Relaxed point defects in Hf7ZrO16 (P-1)

Each is one defect in a periodic cell, named by the atoms that it adds and removes. Nearby atoms may have rearranged, and its site needn't be the most stable one. Unless it was free, the lattice is the bulk crystal's, which may come from another functional.

Se in place of one Zr atom (Hf28O64SeZr3, charge +2), loosely relaxed in r2SCAN:
96
Lattice="5.1109 -3.9382 -7.9499 -6.3198 -8.2262 0.003 -5.5709 4.271 -7.9427" pbc="T T T"
O -1.153 -1.159 -15.092
O -4.462 -5.238 -14.964
O -7.038 -5.943 -13.993
O -3.498 -1.938 -13.985
Hf -3.563 -3.958 -13.639
Hf -0.46 0.11 -13.64
O -2.504 -5.714 -13.027
O 0.626 -1.619 -13.038
Hf -3.378 -0.98 -12.2
Hf -6.636 -5.049 -12.121
O -5.677 -7.072 -12.013
O -4.562 -4.742 -11.874
O -2.455 -3.02 -11.933
O -1.344 -0.685 -11.811
Hf -3.583 -6.794 -11.684
Hf -0.387 -2.72 -11.652
O -3.879 0.734 -11.158
O -1.634 -7.465 -11.057
O 1.543 -3.359 -11.067
O -6.999 -3.342 -11.068
O -7.674 -6.115 -10.809
O -4.461 -1.991 -10.804
Hf -6.536 -7.834 -10.205
Hf -3.378 -3.712 -10.168
O -6.496 0.055 -10.082
O -4.342 -8.179 -10.045
O -9.662 -4.063 -10.041
O -1.07 -4.126 -9.959
O -3.087 -5.79 -9.848
O 0.063 -1.691 -9.798
Hf -0.873 -6.193 -9.704
Zr 2.309 -2.062 -9.673
Zr -6.198 -2.049 -9.677
Hf -3.075 2.022 -9.703
O 0.23 -7.858 -9.089
O -5.108 -3.804 -9.081
O -1.966 0.301 -9.123
O 3.455 -3.763 -9.05
O -5.807 -6.526 -8.811
O -2.607 -2.477 -8.759
Hf -3.89 -7.141 -8.219
Hf -9.172 -3.015 -8.192
Hf -0.628 -3.023 -8.214
Hf -5.99 1.067 -8.23
O -8.24 -5.089 -8.1
O -5.042 -0.986 -8.067
O -2.86 -9.133 -8.046
O -3.912 1.306 -7.882
O 0.235 -5.232 -7.773
O 1.43 -2.869 -7.839
O -7.09 -2.797 -7.816
Hf -0.767 -8.911 -7.686
O -1.767 -6.783 -7.739
Hf -6.168 -4.839 -7.688
Hf -2.975 -0.744 -7.7
Hf 2.439 -4.863 -7.608
O -4.213 -5.473 -7.08
O -1.034 -1.401 -7.082
O -7.011 -0.033 -6.86
O -4.893 -8.247 -6.844
O -1.717 -4.223 -6.817
O -10.191 -4.067 -6.807
Se -0.844 -5.746 -6.292
Hf -3.73 -9.921 -6.233
Zr -9.089 -5.839 -6.238
Hf -5.928 -1.721 -6.236
O -6.872 -6.231 -6.076
O -3.722 -2.136 -6.082
O -0.21 -7.47 -5.968
O -2.475 0.264 -5.871
O -5.654 -3.813 -5.839
O 2.953 -3.744 -5.848
Hf -3.519 -4.168 -5.685
Hf -0.267 -0.095 -5.696
O -2.249 -5.913 -5.194
O 0.1 -4.806 -5.084
O 0.841 -1.849 -5.147
O -5.145 -0.439 -4.851
O -2.993 -8.642 -4.837
O -8.31 -4.535 -4.841
Hf -6.395 -5.204 -4.253
Hf -3.218 -1.081 -4.256
O -5.441 -7.258 -4.096
O -2.288 -3.143 -4.114
O -4.247 -4.989 -3.916
O -1.123 -0.853 -3.869
Hf -3.373 -7.021 -3.666
Hf -0.21 -2.845 -3.727
O -7.414 -6.278 -2.874
O -4.265 -2.148 -2.85
Hf -6.303 -7.963 -2.237
Hf -3.133 -3.842 -2.247
O -2.869 -5.923 -1.875
O 0.323 -1.843 -1.946
O -5.529 -6.629 -0.872
O -2.373 -2.565 -0.87

Se in place of one Zr atom (Hf28O64SeZr3), loosely relaxed in r2SCAN:
96
Lattice="5.1109 -3.9382 -7.9499 -6.3198 -8.2262 0.003 -5.5709 4.271 -7.9427" pbc="T T T"
O -4.37 -5.312 -15.068
O -1.226 -1.201 -15.044
O -7.127 -6.084 -14.018
O -3.759 -1.948 -14.01
Hf -0.492 0.078 -13.659
Hf -3.679 -4.01 -13.643
O -2.531 -5.732 -13.038
O 0.636 -1.626 -13.035
Hf -6.571 -5.028 -12.22
Hf -3.397 -0.96 -12.224
O -5.653 -7.067 -12.038
O -2.493 -2.97 -12.015
O -4.496 -4.782 -11.771
O -1.353 -0.675 -11.821
Hf -0.417 -2.713 -11.671
Hf -3.554 -6.8 -11.643
O -6.988 -3.38 -11.052
O 1.512 -3.366 -11.052
O -3.86 0.74 -11.1
O -1.626 -7.466 -11.048
O -7.676 -6.127 -10.832
O -4.476 -1.988 -10.819
Hf -6.528 -7.789 -10.215
Hf -3.366 -3.713 -10.202
O -9.651 -4.089 -10.063
O -1.176 -4.076 -10.077
O -6.497 0.049 -10.054
O -4.326 -8.178 -10.039
O -3.073 -5.78 -9.814
O 0.062 -1.678 -9.823
Zr -6.201 -2.066 -9.677
Zr 2.299 -2.055 -9.656
Hf -3.047 2.015 -9.699
Hf -0.858 -6.165 -9.622
O 0.28 -7.869 -9.064
O -5.073 -3.79 -9.054
O -1.933 0.304 -9.097
O 3.42 -3.777 -9.048
O -5.778 -6.511 -8.818
O -2.608 -2.475 -8.752
Hf -0.605 -3.038 -8.29
Hf -3.817 -7.174 -8.211
O 0.308 -4.986 -8.198
Hf -9.172 -3.043 -8.211
Hf -6.009 1.061 -8.204
O -8.216 -5.106 -8.091
O -5.05 -0.984 -8.051
O -2.882 -9.212 -8.034
O -1.774 -6.965 -7.905
O -3.91 1.292 -7.87
O -7.075 -2.818 -7.827
O 1.434 -2.761 -7.799
Hf -6.136 -4.85 -7.688
Hf 2.326 -4.864 -7.656
Hf -2.959 -0.752 -7.688
Hf -0.774 -8.896 -7.645
O -1.02 -1.41 -7.077
O -4.164 -5.48 -7.047
O -7.055 -0.024 -6.852
O -4.882 -8.233 -6.825
O -10.211 -4.114 -6.835
O -1.663 -4.148 -6.738
Hf -3.741 -9.95 -6.229
Zr -9.082 -5.845 -6.236
Hf -5.961 -1.706 -6.238
O -6.861 -6.232 -6.067
O -3.733 -2.123 -6.074
Se -0.807 -5.541 -6.042
O -2.469 0.265 -5.865
O -0.245 -8.068 -5.813
O -5.659 -3.808 -5.839
O 2.854 -3.806 -5.843
Hf -3.548 -4.14 -5.653
Hf -0.259 -0.105 -5.698
O 0.855 -1.806 -5.081
O -2.226 -5.798 -5.04
O -2.971 -8.618 -4.871
O 0.099 -4.57 -4.891
O -5.155 -0.424 -4.871
O -8.312 -4.54 -4.838
Hf -6.4 -5.194 -4.231
Hf -3.233 -1.081 -4.238
O -5.443 -7.25 -4.073
O -2.282 -3.119 -4.102
O -4.279 -4.972 -3.898
O -1.139 -0.829 -3.851
Hf -3.371 -7.046 -3.662
Hf -0.212 -2.803 -3.665
O -7.43 -6.277 -2.864
O -4.282 -2.184 -2.897
Hf -6.314 -7.954 -2.221
Hf -3.146 -3.848 -2.243
O -2.858 -5.945 -1.898
O 0.322 -1.821 -1.889
O -5.532 -6.668 -0.873
O -2.368 -2.56 -0.889

Se in place of one Zr atom (Hf28O64SeZr3, charge -2), loosely relaxed in r2SCAN:
96
Lattice="5.1109 -3.9382 -7.9499 -6.3198 -8.2262 0.003 -5.5709 4.271 -7.9427" pbc="T T T"
O -4.352 -5.343 -15.089
O -1.235 -1.228 -15.036
O -7.137 -6.124 -14.014
O -3.775 -1.977 -14.045
Hf -3.657 -4.048 -13.658
Hf -0.513 0.054 -13.657
O -2.52 -5.737 -13.038
O 0.631 -1.627 -13.014
Hf -6.586 -5.061 -12.21
Hf -3.446 -0.924 -12.199
O -5.647 -7.071 -12.031
O -2.516 -2.963 -12.032
O -4.502 -4.769 -11.782
O -1.373 -0.673 -11.808
Hf -3.543 -6.798 -11.628
Hf -0.434 -2.715 -11.637
O -1.62 -7.455 -11.061
O 1.506 -3.377 -11.055
O -6.986 -3.44 -10.998
O -3.815 0.75 -11.026
O -7.684 -6.145 -10.843
O -4.449 -1.946 -10.738
Hf -6.521 -7.807 -10.205
Hf -3.347 -3.687 -10.192
O -9.649 -4.105 -10.055
O -1.202 -4.07 -10.087
O -6.487 0.031 -10.073
O -4.308 -8.183 -10.042
O -3.08 -5.77 -9.816
O 0.083 -1.665 -9.832
Zr -6.193 -2.079 -9.67
Hf -3.036 2.034 -9.67
Hf -0.842 -6.158 -9.591
Zr 2.276 -2.075 -9.645
O 0.307 -7.899 -9.087
O 3.407 -3.796 -9.058
O -5.028 -3.778 -9.008
O -1.884 0.366 -9.035
O -2.565 -2.325 -8.894
O -5.762 -6.498 -8.845
O 0.367 -5.002 -8.332
Hf -3.797 -7.186 -8.213
Hf -9.155 -3.067 -8.216
Hf -0.671 -3.115 -8.199
Hf -6.015 1.054 -8.217
O -8.202 -5.102 -8.067
O -2.896 -9.28 -8.036
O -1.779 -7.075 -8.006
O -5.05 -0.981 -8.043
O -3.911 1.292 -7.856
O -7.061 -2.83 -7.817
O 1.417 -2.782 -7.763
Hf -0.789 -8.937 -7.717
Hf -6.106 -4.863 -7.665
Hf 2.284 -4.876 -7.674
Hf -2.946 -0.744 -7.689
O -1.015 -1.383 -7.052
O -4.194 -5.565 -7.014
O -1.877 -4.016 -6.972
O -7.052 -0.04 -6.856
O -4.88 -8.257 -6.848
O -10.224 -4.131 -6.84
Hf -3.738 -9.972 -6.223
Zr -9.08 -5.842 -6.21
Hf -5.921 -1.727 -6.234
O -6.851 -6.228 -6.06
O -3.73 -2.095 -6.074
O -0.264 -8.178 -5.886
O -5.618 -3.813 -5.852
O 2.863 -3.827 -5.841
O -2.469 0.289 -5.848
Hf -3.369 -4.181 -5.748
Hf -0.245 -0.093 -5.697
Se -0.472 -6.009 -5.467
O 0.256 -4.334 -4.956
O 0.915 -1.721 -5.013
O -2.941 -8.604 -4.891
O -2.229 -5.785 -4.887
O -5.172 -0.42 -4.859
O -8.305 -4.526 -4.843
Hf -6.358 -5.175 -4.231
Hf -3.236 -1.095 -4.245
O -5.437 -7.24 -4.066
O -2.254 -3.101 -4.114
O -4.285 -4.973 -3.865
O -1.14 -0.817 -3.855
Hf -3.366 -7.023 -3.667
Hf -0.185 -2.817 -3.688
O -7.43 -6.267 -2.863
O -4.284 -2.207 -2.927
Hf -3.141 -3.87 -2.292
Hf -6.331 -7.973 -2.241
O -2.849 -5.964 -1.876
O 0.319 -1.819 -1.869
O -5.529 -6.701 -0.889
O -2.36 -2.577 -0.912

Se in place of one Zr atom (Hf28O64SeZr3, charge -1, atomic moments summing to 0.8 μB), loosely relaxed in r2SCAN:
96
Lattice="5.1109 -3.9382 -7.9499 -6.3198 -8.2262 0.003 -5.5709 4.271 -7.9427" pbc="T T T"
O -4.368 -5.333 -15.076
O -1.249 -1.221 -15.028
O -7.139 -6.107 -14.015
O -3.823 -1.958 -14.003
Hf -3.666 -4.04 -13.65
Hf -0.502 0.065 -13.661
O -2.523 -5.731 -13.038
O 0.632 -1.621 -13.02
Hf -6.589 -5.052 -12.212
Hf -3.397 -0.928 -12.202
O -5.651 -7.067 -12.032
O -2.496 -2.956 -12.03
O -4.502 -4.777 -11.782
O -1.358 -0.661 -11.809
Hf -3.546 -6.799 -11.632
Hf -0.424 -2.71 -11.642
O -1.623 -7.458 -11.055
O 1.507 -3.373 -11.05
O -3.839 0.75 -11.058
O -6.983 -3.395 -11.049
O -7.681 -6.126 -10.836
O -4.506 -1.987 -10.848
Hf -6.521 -7.797 -10.204
Hf -3.362 -3.696 -10.208
O -9.652 -4.094 -10.063
O -1.2 -4.068 -10.075
O -6.502 0.045 -10.066
O -4.313 -8.172 -10.039
O -3.078 -5.768 -9.812
O 0.076 -1.659 -9.832
Zr -6.205 -2.066 -9.677
Hf -3.043 2.032 -9.682
Hf -0.851 -6.157 -9.597
Zr 2.273 -2.059 -9.647
O 0.29 -7.894 -9.079
O 3.404 -3.784 -9.051
O -1.911 0.354 -9.068
O -5.052 -3.773 -9.035
O -2.606 -2.355 -8.87
O -5.77 -6.5 -8.831
O 0.346 -5.008 -8.285
Hf -3.805 -7.175 -8.209
Hf -9.164 -3.057 -8.215
Hf -0.675 -3.093 -8.211
Hf -6.021 1.061 -8.21
O -8.211 -5.097 -8.078
O -5.061 -0.974 -8.058
O -2.898 -9.257 -8.035
O -1.773 -7.037 -7.952
O -3.918 1.3 -7.864
O -7.073 -2.821 -7.826
O 1.408 -2.777 -7.776
Hf -0.791 -8.93 -7.693
Hf -6.118 -4.852 -7.675
Hf 2.293 -4.863 -7.674
Hf -2.957 -0.731 -7.694
O -1.021 -1.358 -7.086
O -4.183 -5.523 -7.036
O -1.805 -4.005 -6.878
O -7.063 -0.028 -6.853
O -4.879 -8.24 -6.832
O -10.226 -4.122 -6.843
Hf -3.751 -9.962 -6.229
Zr -9.082 -5.839 -6.219
Hf -5.937 -1.714 -6.237
O -6.855 -6.223 -6.064
O -3.739 -2.088 -6.083
O -0.26 -8.127 -5.853
O -5.632 -3.8 -5.856
O -2.474 0.289 -5.851
O 2.846 -3.82 -5.837
Se -0.607 -5.846 -5.717
Hf -3.422 -4.141 -5.739
Hf -0.259 -0.091 -5.705
O 0.868 -1.77 -5.055
O -2.225 -5.786 -4.96
O -2.964 -8.611 -4.883
O 0.177 -4.459 -4.886
O -5.171 -0.416 -4.862
O -8.306 -4.525 -4.845
Hf -6.368 -5.174 -4.234
Hf -3.245 -1.084 -4.243
O -5.446 -7.242 -4.069
O -2.269 -3.097 -4.108
O -4.267 -4.973 -3.898
O -1.144 -0.815 -3.854
Hf -3.38 -7.031 -3.666
Hf -0.211 -2.799 -3.672
O -7.435 -6.265 -2.866
O -4.292 -2.197 -2.918
Hf -3.156 -3.859 -2.276
Hf -6.335 -7.957 -2.235
O -2.856 -5.958 -1.89
O 0.31 -1.815 -1.879
O -5.534 -6.685 -0.885
O -2.373 -2.568 -0.902

Se in place of one Zr atom (Hf28O64SeZr3, charge +1, atomic moments summing to 0.9 μB), loosely relaxed in r2SCAN:
96
Lattice="5.1109 -3.9382 -7.9499 -6.3198 -8.2262 0.003 -5.5709 4.271 -7.9427" pbc="T T T"
O -1.204 -1.195 -15.052
O -4.413 -5.297 -15.016
O -7.093 -6.035 -14.016
O -3.699 -1.949 -14.005
Hf -0.476 0.094 -13.653
Hf -3.624 -3.991 -13.64
O -2.509 -5.723 -13.032
O 0.64 -1.618 -13.035
Hf -6.588 -5.025 -12.196
Hf -3.387 -0.962 -12.221
O -5.659 -7.062 -12.036
O -2.472 -2.984 -11.994
O -4.509 -4.771 -11.801
O -1.346 -0.676 -11.821
Hf -3.562 -6.797 -11.658
Hf -0.399 -2.713 -11.667
O -6.986 -3.364 -11.063
O 1.526 -3.365 -11.056
O -3.864 0.736 -11.121
O -1.629 -7.47 -11.044
O -7.671 -6.114 -10.838
O -4.469 -1.99 -10.826
Hf -6.527 -7.798 -10.216
Hf -3.368 -3.711 -10.194
O -9.65 -4.079 -10.061
O -6.494 0.054 -10.071
O -4.329 -8.174 -10.046
O -1.129 -4.092 -10.039
O -3.073 -5.779 -9.826
O 0.067 -1.678 -9.815
Zr -6.195 -2.055 -9.682
Zr 2.307 -2.053 -9.666
Hf -3.051 2.019 -9.707
Hf -0.87 -6.177 -9.647
O 0.269 -7.864 -9.073
O -5.079 -3.787 -9.061
O -1.937 0.309 -9.106
O 3.438 -3.774 -9.048
O -5.784 -6.509 -8.824
O -2.602 -2.468 -8.763
Hf -0.608 -3.02 -8.271
Hf -3.837 -7.16 -8.215
Hf -9.167 -3.038 -8.207
Hf -5.997 1.062 -8.219
O -2.874 -9.191 -8.05
O -8.221 -5.095 -8.1
O -5.044 -0.981 -8.062
O 0.27 -5.056 -8.039
O -1.774 -6.92 -7.853
O -3.906 1.3 -7.878
O -7.077 -2.808 -7.824
O 1.439 -2.796 -7.817
Hf -0.779 -8.898 -7.679
Hf -6.144 -4.846 -7.691
Hf -2.963 -0.744 -7.694
Hf 2.375 -4.862 -7.639
O -4.18 -5.478 -7.056
O -1.026 -1.411 -7.076
O -7.038 -0.028 -6.858
O -4.886 -8.241 -6.842
O -1.689 -4.18 -6.775
O -10.206 -4.102 -6.835
Hf -3.735 -9.937 -6.234
Zr -9.08 -5.842 -6.241
Hf -5.942 -1.71 -6.241
O -6.862 -6.23 -6.074
Se -0.827 -5.585 -6.13
O -3.727 -2.126 -6.082
O -2.467 0.266 -5.868
O -0.233 -7.934 -5.847
O -5.656 -3.808 -5.839
O 2.893 -3.786 -5.847
Hf -3.546 -4.146 -5.662
Hf -0.256 -0.1 -5.7
O -2.23 -5.822 -5.089
O 0.859 -1.815 -5.101
O 0.108 -4.618 -4.976
O -2.971 -8.613 -4.874
O -5.145 -0.424 -4.869
O -8.308 -4.535 -4.843
Hf -6.397 -5.198 -4.241
Hf -3.225 -1.08 -4.245
O -5.44 -7.252 -4.085
O -2.285 -3.126 -4.112
O -4.269 -4.975 -3.901
O -1.129 -0.839 -3.859
Hf -3.369 -7.036 -3.665
Hf -0.209 -2.822 -3.696
O -7.423 -6.281 -2.872
O -4.274 -2.163 -2.871
Hf -6.307 -7.96 -2.232
Hf -3.136 -3.843 -2.247
O -2.859 -5.937 -1.888
O 0.326 -1.829 -1.913
O -5.526 -6.654 -0.881
O -2.364 -2.56 -0.883

Se in place of one Zr atom (Hf28O64SeZr3, charge +2), loosely relaxed in HSE06:
96
Lattice="5.1109 -3.9382 -7.9499 -6.3198 -8.2262 0.003 -5.5709 4.271 -7.9427" pbc="T T T"
O -1.151 -1.149 -15.103
O -4.463 -5.223 -14.971
O -7.032 -5.928 -13.984
O -3.465 -1.94 -13.974
Hf -3.56 -3.96 -13.64
Hf -0.458 0.11 -13.639
O 0.617 -1.623 -13.054
O -2.514 -5.721 -13.041
Hf -3.379 -0.983 -12.196
Hf -6.643 -5.053 -12.11
O -5.683 -7.076 -12.001
O -4.566 -4.74 -11.889
O -2.456 -3.022 -11.922
O -1.342 -0.689 -11.816
Hf -3.584 -6.796 -11.69
Hf -0.383 -2.719 -11.652
O -3.881 0.739 -11.168
O -1.632 -7.454 -11.075
O -6.999 -3.333 -11.074
O 1.547 -3.344 -11.082
O -7.667 -6.114 -10.79
O -4.458 -1.99 -10.794
Hf -6.536 -7.835 -10.198
Hf -3.381 -3.709 -10.163
O -6.498 0.055 -10.076
O -4.345 -8.183 -10.034
O -9.662 -4.055 -10.034
O -3.088 -5.793 -9.864
O -1.065 -4.126 -9.948
O 0.068 -1.698 -9.802
Hf -0.875 -6.195 -9.708
Zr -6.197 -2.053 -9.677
Zr 2.311 -2.07 -9.671
Hf -3.076 2.018 -9.702
O 0.217 -7.865 -9.105
O -5.118 -3.804 -9.093
O 3.444 -3.768 -9.064
O -1.973 0.299 -9.129
O -5.808 -6.536 -8.798
O -2.607 -2.48 -8.752
Hf -3.89 -7.139 -8.216
Hf -9.177 -3.011 -8.19
Hf -0.63 -3.024 -8.212
Hf -5.993 1.065 -8.229
O -8.248 -5.089 -8.089
O -5.045 -0.986 -8.063
O -2.862 -9.128 -8.038
O -3.912 1.307 -7.887
O 1.433 -2.875 -7.847
O -7.087 -2.798 -7.826
Hf -0.764 -8.904 -7.684
O -1.761 -6.755 -7.745
O 0.23 -5.249 -7.733
Hf -6.168 -4.841 -7.69
Hf -2.973 -0.743 -7.7
Hf 2.445 -4.865 -7.6
O -4.216 -5.461 -7.094
O -1.033 -1.39 -7.096
O -4.882 -8.239 -6.827
O -1.706 -4.238 -6.814
O -10.181 -4.064 -6.793
O -7 -0.031 -6.849
Se -0.846 -5.744 -6.306
Hf -3.728 -9.914 -6.228
Zr -9.091 -5.836 -6.239
Hf -5.929 -1.72 -6.238
O -6.882 -6.229 -6.069
O -3.725 -2.135 -6.074
O -0.211 -7.421 -6.002
O 2.963 -3.741 -5.854
O -2.475 0.265 -5.877
O -5.651 -3.818 -5.848
Hf -3.513 -4.176 -5.691
Hf -0.267 -0.097 -5.697
O -2.241 -5.927 -5.233
O 0.834 -1.849 -5.155
O 0.086 -4.839 -5.103
O -2.999 -8.655 -4.815
O -8.315 -4.551 -4.828
O -5.149 -0.45 -4.838
Hf -6.4 -5.207 -4.254
Hf -3.223 -1.08 -4.256
O -5.448 -7.257 -4.086
O -2.293 -3.143 -4.106
O -4.241 -4.998 -3.93
O -1.122 -0.858 -3.876
Hf -3.369 -7.019 -3.667
Hf -0.207 -2.845 -3.729
O -7.408 -6.271 -2.856
O -4.255 -2.143 -2.837
Hf -6.303 -7.957 -2.234
Hf -3.133 -3.839 -2.244
O 0.327 -1.844 -1.954
O -2.865 -5.924 -1.88
O -5.533 -6.638 -0.854
O -2.373 -2.576 -0.856

Se in place of one Zr atom (Hf28O64SeZr3, charge +1, atomic moments summing to 0.9 μB), loosely relaxed in HSE06:
96
Lattice="5.1109 -3.9382 -7.9499 -6.3198 -8.2262 0.003 -5.5709 4.271 -7.9427" pbc="T T T"
O -1.199 -1.183 -15.063
O -4.421 -5.283 -15.023
O -7.088 -6.021 -14.005
O -3.671 -1.942 -13.992
Hf -0.473 0.094 -13.654
Hf -3.618 -3.991 -13.644
O -2.519 -5.727 -13.047
O 0.633 -1.623 -13.049
Hf -6.596 -5.022 -12.188
Hf -3.376 -0.965 -12.212
O -5.664 -7.06 -12.027
O -2.469 -2.983 -11.98
O -4.511 -4.766 -11.82
O -1.339 -0.677 -11.824
Hf -3.56 -6.796 -11.664
Hf -0.392 -2.714 -11.668
O -1.627 -7.459 -11.062
O 1.531 -3.353 -11.067
O -6.985 -3.349 -11.07
O -3.862 0.746 -11.134
O -7.66 -6.107 -10.821
O -4.463 -1.984 -10.814
Hf -6.524 -7.795 -10.212
Hf -3.367 -3.707 -10.192
O -9.65 -4.072 -10.052
O -6.493 0.055 -10.065
O -4.332 -8.178 -10.041
O -1.126 -4.092 -10.027
O -3.077 -5.779 -9.843
O 0.072 -1.684 -9.818
Hf -0.873 -6.183 -9.652
Zr -6.191 -2.058 -9.681
Zr 2.311 -2.06 -9.664
Hf -3.051 2.018 -9.706
O 0.262 -7.873 -9.09
O -5.088 -3.788 -9.076
O 3.428 -3.78 -9.062
O -1.943 0.308 -9.118
O -5.785 -6.516 -8.813
O -2.602 -2.474 -8.754
Hf -0.608 -3.019 -8.272
Hf -3.838 -7.163 -8.218
Hf -9.172 -3.029 -8.201
Hf -5.998 1.065 -8.218
O -8.227 -5.094 -8.087
O -5.047 -0.979 -8.058
O -2.884 -9.201 -8.044
O 0.259 -5.062 -8.001
O -1.778 -6.932 -7.887
O -3.903 1.301 -7.883
O -7.073 -2.806 -7.834
O 1.444 -2.802 -7.828
Hf -0.783 -8.898 -7.689
Hf -6.143 -4.847 -7.694
Hf -2.959 -0.745 -7.697
Hf 2.382 -4.863 -7.633
O -4.181 -5.47 -7.07
O -1.023 -1.402 -7.091
O -4.876 -8.237 -6.828
O -1.684 -4.186 -6.766
O -10.197 -4.097 -6.821
O -7.029 -0.022 -6.848
Hf -3.736 -9.935 -6.232
Zr -9.085 -5.838 -6.24
Hf -5.944 -1.708 -6.242
O -6.871 -6.229 -6.069
Se -0.828 -5.583 -6.124
O -3.733 -2.127 -6.074
O -0.238 -7.892 -5.86
O -2.467 0.266 -5.877
O -5.656 -3.812 -5.847
O 2.902 -3.784 -5.85
Hf -3.55 -4.152 -5.665
Hf -0.257 -0.102 -5.702
O -2.236 -5.836 -5.112
O 0.849 -1.82 -5.115
O 0.101 -4.649 -4.97
O -2.977 -8.627 -4.853
O -5.149 -0.435 -4.856
O -8.314 -4.547 -4.832
Hf -6.406 -5.201 -4.241
Hf -3.229 -1.08 -4.244
O -5.446 -7.253 -4.077
O -2.289 -3.128 -4.107
O -4.268 -4.983 -3.912
O -1.128 -0.844 -3.868
Hf -3.371 -7.038 -3.656
Hf -0.206 -2.82 -3.697
O -7.417 -6.275 -2.857
O -4.262 -2.158 -2.857
Hf -6.309 -7.957 -2.231
Hf -3.134 -3.839 -2.247
O -2.853 -5.936 -1.891
O 0.33 -1.831 -1.921
O -5.528 -6.663 -0.871
O -2.368 -2.571 -0.868

Se in place of one Zr atom (Hf28O64SeZr3), loosely relaxed in HSE06:
96
Lattice="5.1109 -3.9382 -7.9499 -6.3198 -8.2262 0.003 -5.5709 4.271 -7.9427" pbc="T T T"
O -4.366 -5.303 -15.086
O -1.225 -1.196 -15.054
O -7.131 -6.084 -14.01
O -3.761 -1.945 -14
O -5.815 -3.806 -13.762
Hf -0.494 0.077 -13.662
Hf -3.681 -4.015 -13.643
O -2.537 -5.736 -13.052
O 0.629 -1.629 -13.049
Hf -6.575 -5.026 -12.222
Hf -3.398 -0.957 -12.219
O -5.657 -7.064 -12.03
O -2.495 -2.965 -12.008
O -4.494 -4.783 -11.776
O -1.349 -0.677 -11.828
Hf -0.413 -2.713 -11.673
Hf -3.552 -6.799 -11.645
O -1.624 -7.458 -11.063
O -6.983 -3.371 -11.059
O 1.516 -3.354 -11.062
O -3.857 0.75 -11.108
O -7.665 -6.122 -10.816
O -4.471 -1.984 -10.808
Hf -6.528 -7.786 -10.213
Hf -3.367 -3.71 -10.202
O -9.651 -4.085 -10.057
O -1.178 -4.071 -10.075
O -4.328 -8.18 -10.032
O -6.498 0.051 -10.047
O -3.072 -5.781 -9.822
O 0.069 -1.681 -9.829
Zr -6.195 -2.066 -9.679
Zr 2.306 -2.059 -9.655
Hf -3.045 2.013 -9.699
Hf -0.859 -6.167 -9.623
O 0.275 -7.873 -9.077
O -5.081 -3.79 -9.065
O 3.411 -3.781 -9.062
O -1.938 0.302 -9.105
O -5.777 -6.519 -8.807
O -2.609 -2.479 -8.745
Hf -0.608 -3.035 -8.294
Hf -3.814 -7.172 -8.209
O 0.305 -4.981 -8.194
Hf -9.174 -3.043 -8.209
Hf -6.009 1.059 -8.202
O -8.219 -5.106 -8.079
O -2.889 -9.213 -8.03
O -5.053 -0.984 -8.047
O -1.771 -6.973 -7.918
O -3.905 1.293 -7.874
O -7.07 -2.819 -7.837
O 1.437 -2.759 -7.809
Hf -6.133 -4.852 -7.689
Hf 2.329 -4.861 -7.655
Hf -2.959 -0.753 -7.689
Hf -0.774 -8.9 -7.648
O -4.165 -5.471 -7.057
O -1.019 -1.397 -7.091
O -4.872 -8.229 -6.814
O -10.203 -4.113 -6.823
O -7.05 -0.02 -6.84
O -1.655 -4.142 -6.731
Hf -3.741 -9.951 -6.229
Zr -9.086 -5.84 -6.234
Hf -5.96 -1.701 -6.239
O -6.868 -6.23 -6.062
O -3.735 -2.123 -6.065
Se -0.821 -5.532 -6.034
O -2.467 0.266 -5.872
O -5.654 -3.81 -5.846
O 2.853 -3.81 -5.847
Hf -3.542 -4.144 -5.654
Hf -0.256 -0.106 -5.701
O 0.847 -1.808 -5.092
O -2.238 -5.803 -5.047
O -2.974 -8.629 -4.857
O 0.093 -4.587 -4.879
O -5.156 -0.431 -4.859
O -8.318 -4.549 -4.828
Hf -6.409 -5.196 -4.231
Hf -3.236 -1.079 -4.235
O -5.448 -7.248 -4.064
O -2.286 -3.116 -4.095
O -4.282 -4.975 -3.907
O -1.135 -0.834 -3.859
Hf -3.367 -7.049 -3.658
Hf -0.208 -2.809 -3.672
O -4.272 -2.181 -2.885
O -7.423 -6.274 -2.85
Hf -6.315 -7.952 -2.218
Hf -3.144 -3.849 -2.243
O -2.851 -5.949 -1.903
O 0.323 -1.824 -1.898
O -5.532 -6.678 -0.862
O -2.369 -2.569 -0.877
